Relaxed structures: Pnma YCrO3(001) on Pnma Sb2S3(100)

2 cells of YCrO3(001) on 2 of Sb2S3(100), with [010] along [010]; the film is strained by +2.1% and +1.5% in the plane and −1.6% along its normal. The learned potential PET-MAD placed the film on the substrate, for up to three pairs of terminations. DFT then relaxed up to 6 Å on each side of the interface, with the rest of the substrate held and the rest of the film rigid, and the same atoms of each slab alone.

The interface (28 Cr, 84 O, 48 S, 32 Sb and 28 Y atoms), relaxed in r2SCAN+rVV10:
220
Lattice="7.6777 0 0 0 11.2201 0 0 0 53.76" pbc="T T F"
S 0.951 2.081 6.613
S 4.79 2.081 6.613
Sb 2.872 0.428 7.302
Sb 6.71 0.428 7.302
S 2.871 4.945 7.354
S 6.71 4.945 7.354
S 0.956 9.772 8.43
S 4.794 9.772 8.43
Sb 0.952 3.829 8.541
Sb 4.791 3.829 8.541
Sb 2.875 7.598 9.29
Sb 6.714 7.598 9.29
S 2.875 1.307 9.573
S 6.713 1.307 9.573
S 0.954 6.249 10.325
S 4.793 6.249 10.325
Sb 0.949 10.801 10.665
Sb 4.788 10.801 10.665
S 2.873 9.023 11.341
S 6.712 9.023 11.341
S 0.96 3.47 12.343
S 4.799 3.47 12.343
Sb 2.879 5.224 12.996
Sb 6.718 5.224 12.996
S 2.879 0.681 13.267
S 6.718 0.681 13.267
S 0.96 6.979 14.116
S 4.799 6.979 14.116
Sb 0.96 1.948 14.361
Sb 4.799 1.948 14.361
Sb 2.879 9.272 15.017
Sb 6.718 9.272 15.017
S 2.879 4.241 15.261
S 6.718 4.241 15.261
S 0.96 10.539 16.11
S 4.799 10.539 16.11
Sb 0.96 5.997 16.382
Sb 4.799 5.997 16.382
S 2.879 7.751 17.034
S 6.718 7.751 17.034
S 0.96 2.14 18.065
S 4.799 2.14 18.065
Sb 2.879 0.387 18.717
Sb 6.718 0.387 18.717
S 2.879 4.929 18.989
S 6.718 4.929 18.989
S 0.96 9.851 19.838
S 4.799 9.851 19.838
Sb 0.96 3.662 20.082
Sb 4.799 3.662 20.082
Sb 2.879 7.558 20.738
Sb 6.718 7.558 20.738
S 2.879 1.369 20.983
S 6.718 1.369 20.983
S 0.96 6.291 21.832
S 4.799 6.291 21.832
Sb 0.96 10.834 22.103
Sb 4.799 10.834 22.103
S 2.879 9.08 22.756
S 6.718 9.08 22.756
S 4.797 3.436 23.718
S 0.957 3.431 23.776
Sb 2.831 5.348 24.483
Sb 6.744 5.338 24.476
S 2.838 0.613 24.78
S 6.762 0.61 24.785
S 0.955 6.859 25.61
S 4.795 6.894 25.572
Sb 0.962 2.085 25.811
Sb 4.798 2.256 25.826
Sb 2.892 9.704 26.271
Sb 6.704 9.701 26.274
S 2.924 4.093 26.64
S 6.673 4.093 26.638
S 4.798 10.55 27.657
S 0.96 10.567 27.66
Sb 4.797 5.86 27.881
Sb 0.958 6.089 28.21
S 2.951 7.675 28.533
S 6.645 7.675 28.533
O 3.113 4.883 29.977
O 6.484 4.883 29.976
O 3.081 10.509 30.071
O 6.517 10.511 30.07
O 0.959 6.479 30.358
Y 0.96 9.738 30.488
O 0.961 0.765 30.701
Y 4.799 9.292 30.657
Y 4.798 3.672 30.829
Cr 2.894 6.627 30.841
Cr 6.702 6.626 30.84
Cr 2.863 0.92 30.955
Cr 6.735 0.922 30.954
O 4.797 1.401 31.138
Y 0.96 4.288 31.082
O 4.798 6.952 31.266
O 2.496 2.795 31.81
O 7.1 2.792 31.806
O 2.429 8.389 31.78
O 7.167 8.389 31.779
O 2.462 5.632 32.46
O 7.135 5.631 32.459
O 2.67 0.128 32.633
O 6.927 0.128 32.631
O 4.798 9.714 32.829
O 4.799 4.17 32.911
Y 0.959 1.49 33.248
Y 0.959 7.192 33.278
Cr 2.885 3.916 33.43
Cr 6.712 3.916 33.429
Cr 2.881 9.535 33.381
Cr 6.715 9.535 33.38
Y 4.798 0.718 33.52
Y 4.798 6.382 33.51
O 0.959 3.711 33.897
O 0.959 9.377 33.927
O 3.328 2.271 34.418
O 6.269 2.27 34.415
O 3.291 7.841 34.371
O 6.306 7.84 34.368
O 3.296 5.043 34.999
O 6.301 5.043 34.997
O 3.313 10.622 35.016
O 6.285 10.622 35.013
O 0.959 0.921 35.43
O 0.959 6.531 35.43
Y 4.8 3.522 35.861
Y 4.8 9.132 35.861
Cr 2.878 1.119 35.972
Cr 6.717 1.118 35.973
Cr 2.878 6.729 35.972
Cr 6.717 6.728 35.973
Y 0.957 4.324 36.085
Y 0.957 9.934 36.085
O 4.798 1.314 36.514
O 4.798 6.924 36.514
O 2.444 2.826 36.958
O 7.127 2.831 36.954
O 2.444 8.436 36.958
O 7.127 8.441 36.954
O 2.446 0.023 37.561
O 7.127 0.025 37.563
O 2.446 5.633 37.561
O 7.127 5.635 37.563
O 4.798 4.115 38.004
O 4.798 9.726 38.004
Y 0.958 1.52 38.434
Y 0.958 7.13 38.434
Cr 2.878 3.925 38.546
Cr 6.717 3.922 38.546
Cr 2.878 9.535 38.546
Cr 6.717 9.532 38.546
Y 4.8 0.717 38.655
Y 4.8 6.327 38.655
O 0.959 3.727 39.088
O 0.959 9.338 39.088
O 3.311 2.213 39.529
O 6.307 2.212 39.527
O 3.311 7.824 39.529
O 6.307 7.822 39.527
O 3.312 5.019 40.135
O 6.306 5.017 40.136
O 3.312 10.63 40.135
O 6.306 10.627 40.136
O 0.959 0.921 40.575
O 0.959 6.531 40.575
Y 4.8 3.522 41.006
Y 4.8 9.132 41.006
Cr 2.878 1.119 41.117
Cr 6.717 1.118 41.118
Cr 2.878 6.729 41.117
Cr 6.717 6.728 41.118
Y 0.957 4.324 41.23
Y 0.957 9.934 41.23
O 4.798 1.314 41.659
O 4.798 6.924 41.659
O 2.444 2.826 42.103
O 7.127 2.831 42.099
O 2.444 8.436 42.103
O 7.127 8.441 42.099
O 2.43 0.005 42.698
O 7.163 0.005 42.699
O 2.43 5.615 42.698
O 7.163 5.615 42.699
O 4.792 4.147 43.173
O 4.792 9.757 43.173
Y 0.956 1.504 43.583
Y 0.956 7.114 43.583
Cr 2.881 3.944 43.704
Cr 6.706 3.944 43.703
Cr 2.881 9.554 43.704
Cr 6.706 9.554 43.703
Y 4.793 0.721 43.877
Y 4.793 6.331 43.877
O 0.955 3.695 44.245
O 0.955 9.306 44.245
O 3.226 2.209 44.565
O 6.359 2.212 44.565
O 3.226 7.819 44.565
O 6.359 7.822 44.565
O 3.261 5.066 45.335
O 6.323 5.066 45.329
O 3.261 10.676 45.335
O 6.323 10.676 45.329
O 0.954 0.788 46.021
O 0.954 6.398 46.021
Cr 2.887 1.284 46.218
Cr 6.704 1.285 46.216
Cr 2.887 6.894 46.218
Cr 6.704 6.895 46.216
Y 4.797 3.539 46.294
Y 4.797 9.149 46.294
Y 0.958 4.079 46.381
Y 0.958 9.689 46.381
O 4.795 1.273 46.616
O 4.795 6.883 46.616
O 2.687 2.944 47.116
O 6.905 2.946 47.113
O 2.687 8.554 47.116
O 6.905 8.556 47.113

The strained slab of Pnma YCrO3(001) alone (28 Cr, 84 O and 28 Y atoms), relaxed in r2SCAN+rVV10:
140
Lattice="7.6777 0 0 0 11.2201 0 0 0 30.24" pbc="T T F"
O 3.065 4.835 6.612
O 6.531 4.835 6.611
O 3.065 10.445 6.612
O 6.531 10.444 6.611
O 0.959 0.872 7.1
O 0.959 6.482 7.1
Y 4.798 3.702 7.345
Y 4.798 9.312 7.345
Y 0.959 4.256 7.434
Y 0.959 9.866 7.434
Cr 2.851 0.913 7.476
Cr 6.745 0.912 7.474
Cr 2.851 6.523 7.476
Cr 6.745 6.522 7.474
O 4.798 1.349 7.727
O 4.798 6.959 7.727
O 2.477 2.753 8.386
O 7.12 2.754 8.386
O 2.477 8.364 8.386
O 7.12 8.364 8.386
O 2.536 0.029 9.11
O 7.06 0.029 9.108
O 2.536 5.639 9.11
O 7.06 5.639 9.108
O 4.798 4.135 9.459
O 4.798 9.745 9.459
Y 0.958 1.532 9.824
Y 0.958 7.142 9.824
Cr 2.882 3.896 9.988
Cr 6.715 3.896 9.986
Cr 2.882 9.507 9.988
Cr 6.715 9.506 9.986
Y 4.798 0.74 10.065
Y 4.798 6.35 10.065
O 0.96 3.716 10.497
O 0.96 9.326 10.497
O 3.318 2.229 10.966
O 6.28 2.228 10.963
O 3.318 7.839 10.966
O 6.28 7.838 10.963
O 3.306 5.019 11.576
O 6.291 5.018 11.574
O 3.306 10.629 11.576
O 6.291 10.628 11.574
O 0.959 0.905 12.004
O 0.959 6.515 12.004
Y 4.8 3.506 12.435
Y 4.8 9.116 12.435
Cr 2.878 1.102 12.546
Cr 6.717 1.101 12.547
Cr 2.878 6.713 12.546
Cr 6.717 6.712 12.547
Y 0.957 4.308 12.659
Y 0.957 9.918 12.659
O 4.798 1.297 13.088
O 4.798 6.908 13.088
O 2.444 2.81 13.532
O 7.127 2.814 13.528
O 2.444 8.42 13.532
O 7.127 8.425 13.528
O 2.446 0.007 14.135
O 7.127 0.009 14.137
O 2.446 5.617 14.135
O 7.127 5.619 14.137
O 4.798 4.099 14.578
O 4.798 9.709 14.578
Y 0.958 1.504 15.008
Y 0.958 7.114 15.008
Cr 2.878 3.909 15.121
Cr 6.717 3.906 15.12
Cr 2.878 9.519 15.121
Cr 6.717 9.516 15.12
Y 4.8 0.701 15.229
Y 4.8 6.311 15.229
O 0.959 3.711 15.662
O 0.959 9.321 15.662
O 3.311 2.197 16.103
O 6.307 2.196 16.101
O 3.311 7.807 16.103
O 6.307 7.806 16.101
O 3.312 5.003 16.709
O 6.306 5.001 16.71
O 3.312 10.613 16.709
O 6.306 10.611 16.71
O 0.959 0.905 17.149
O 0.959 6.515 17.149
Y 4.8 3.506 17.58
Y 4.8 9.116 17.58
Cr 2.878 1.102 17.691
Cr 6.717 1.101 17.692
Cr 2.878 6.713 17.691
Cr 6.717 6.712 17.692
Y 0.957 4.308 17.804
Y 0.957 9.918 17.804
O 4.798 1.297 18.233
O 4.798 6.908 18.233
O 2.444 2.81 18.677
O 7.127 2.814 18.674
O 2.444 8.42 18.677
O 7.127 8.425 18.674
O 2.43 5.599 19.272
O 7.163 5.599 19.273
O 2.43 11.209 19.272
O 7.163 11.209 19.273
O 4.792 4.13 19.747
O 4.792 9.741 19.747
Y 0.956 1.488 20.157
Y 0.956 7.098 20.157
Cr 2.881 3.927 20.278
Cr 6.706 3.928 20.277
Cr 2.881 9.537 20.278
Cr 6.706 9.538 20.277
Y 4.793 0.705 20.451
Y 4.793 6.315 20.451
O 0.955 3.679 20.819
O 0.955 9.289 20.819
O 3.226 2.192 21.139
O 6.359 2.196 21.139
O 3.226 7.803 21.139
O 6.359 7.806 21.139
O 3.261 5.049 21.909
O 6.323 5.05 21.903
O 3.261 10.659 21.909
O 6.323 10.66 21.903
O 0.954 0.771 22.595
O 0.954 6.382 22.595
Cr 2.887 1.268 22.792
Cr 6.704 1.269 22.79
Cr 2.887 6.878 22.792
Cr 6.704 6.879 22.79
Y 4.797 3.522 22.868
Y 4.797 9.132 22.868
Y 0.958 4.063 22.955
Y 0.958 9.673 22.955
O 4.795 1.256 23.19
O 4.795 6.866 23.19
O 2.687 2.928 23.691
O 6.905 2.93 23.688
O 2.687 8.538 23.691
O 6.905 8.54 23.688
